Relaxed surfaces of Cr3Se5 (P2/m)

Miller indices refer to the conventional cell with roughly a = 5.1 Å, b = 3.6 Å, c = 9.1 Å, beta = 101.9°. A slab's termination, or an adsorbate's site, needn't be the most stable one. Unless it was free, the lattice is the bulk crystal's, which may come from another functional.

A (001) slab (6 Cr and 10 Se atoms), relaxed in RPBE:
16
Lattice="3.7213 0 0 0 5.3028 0 0 0 30.5089" pbc="T T F"
Se 0 0.004 7.138
Cr 1.861 0.003 8.642
Se 1.861 2.656 9.081
Cr 0 2.657 10.802
Se 0 0.006 10.902
Se 1.861 2.662 12.564
Cr 1.861 5.282 12.812
Se 0 0.299 14.512
Se 0 3.667 15.998
Cr 1.861 3.986 17.697
Se 1.861 1.304 17.944
Se 0 3.959 19.609
Cr 0 1.309 19.707
Se 1.861 1.311 21.427
Cr 1.861 3.966 21.866
Se 0 3.962 23.371

A (001) slab with H added as an adsorbate (12 Cr, 1 H and 20 Se atoms, net moment 0.9 μB), relaxed in RPBE with the first 16 atoms held:
33
Lattice="3.7213 5.3028 0 -3.7213 5.3028 0 0 0 30.5089" pbc="T T F"
Se 0 0.004 5.888
Se 0 5.307 5.888
Cr -1.861 5.306 7.392
Cr 1.861 5.306 7.392
Se -1.861 2.656 7.831
Se 1.861 2.656 7.831
Cr 0 2.657 9.552
Cr 0 7.959 9.552
Se 0 0.006 9.652
Se 0 5.309 9.652
Se -1.861 2.662 11.314
Se 1.861 2.662 11.314
Cr -1.861 5.282 11.562
Cr 1.861 5.282 11.562
Se 0 0.299 13.262
Se 0 5.601 13.262
Se 0 3.66 14.742
Se 0 8.957 14.737
Cr -1.875 3.968 16.432
Cr 1.875 3.968 16.432
Se -1.86 6.587 16.695
Se 1.86 6.587 16.695
Se 0 9.244 18.329
Se 0 3.939 18.437
Cr 0 1.268 18.453
Cr 0 6.609 18.455
Se -1.863 6.588 20.191
Se 1.863 6.588 20.191
Cr -1.761 3.921 20.503
Cr 1.761 3.921 20.503
Se 0 3.924 22.115
Se 0 9.355 22.154
H 0 7.923 22.552

A (001) slab with OH added as an adsorbate (12 Cr, 1 H, 1 O and 20 Se atoms, net moment 0.9 μB), relaxed in RPBE with the first 16 atoms held:
34
Lattice="3.7213 5.3028 0 -3.7213 5.3028 0 0 0 30.5089" pbc="T T F"
Se 0 0.004 5.888
Se 0 5.307 5.888
Cr -1.861 5.306 7.392
Cr 1.861 5.306 7.392
Se -1.861 2.656 7.831
Se 1.861 2.656 7.831
Cr 0 2.657 9.552
Cr 0 7.959 9.552
Se 0 0.006 9.652
Se 0 5.309 9.652
Se -1.861 2.662 11.314
Se 1.861 2.662 11.314
Cr -1.861 5.282 11.562
Cr 1.861 5.282 11.562
Se 0 0.299 13.262
Se 0 5.601 13.262
Se 0 3.662 14.74
Se 0 8.972 14.749
Cr -1.848 3.985 16.439
Cr 1.848 3.985 16.439
Se -1.86 6.604 16.696
Se 1.86 6.604 16.696
Se 0 3.957 18.344
Cr 0 6.595 18.448
Se 0 9.26 18.399
Cr 0 1.318 18.45
Se -1.859 6.611 20.199
Se 1.859 6.611 20.199
Cr -1.958 3.953 20.501
Cr 1.958 3.953 20.501
Se 0 4.18 22.119
Se 0 9.244 22.114
H 0 1.892 22.565
O 0 2.666 23.163

A (001) slab (12 Cr and 20 Se atoms), relaxed in RPBE with the first 16 atoms held:
32
Lattice="3.7213 5.3028 0 -3.7213 5.3028 0 0 0 30.5089" pbc="T T F"
Se 0 0.004 5.888
Se 0 5.307 5.888
Cr -1.861 5.306 7.392
Cr 1.861 5.306 7.392
Se -1.861 2.656 7.831
Se 1.861 2.656 7.831
Cr 0 2.657 9.552
Cr 0 7.959 9.552
Se 0 0.006 9.652
Se 0 5.309 9.652
Se -1.861 2.662 11.314
Se 1.861 2.662 11.314
Cr -1.861 5.282 11.562
Cr 1.861 5.282 11.562
Se 0 0.299 13.262
Se 0 5.601 13.262
Se 0 3.679 14.762
Se 0 8.979 14.756
Cr -1.862 4.008 16.457
Cr 1.862 4.008 16.457
Se -1.86 6.625 16.706
Se 1.86 6.625 16.706
Se 0 3.979 18.362
Se 0 9.282 18.377
Cr 0 1.329 18.467
Cr 0 6.626 18.468
Se -1.861 6.627 20.187
Se 1.861 6.627 20.187
Cr -1.863 3.96 20.62
Cr 1.863 3.96 20.62
Se 0 3.97 22.122
Se 0 9.277 22.128
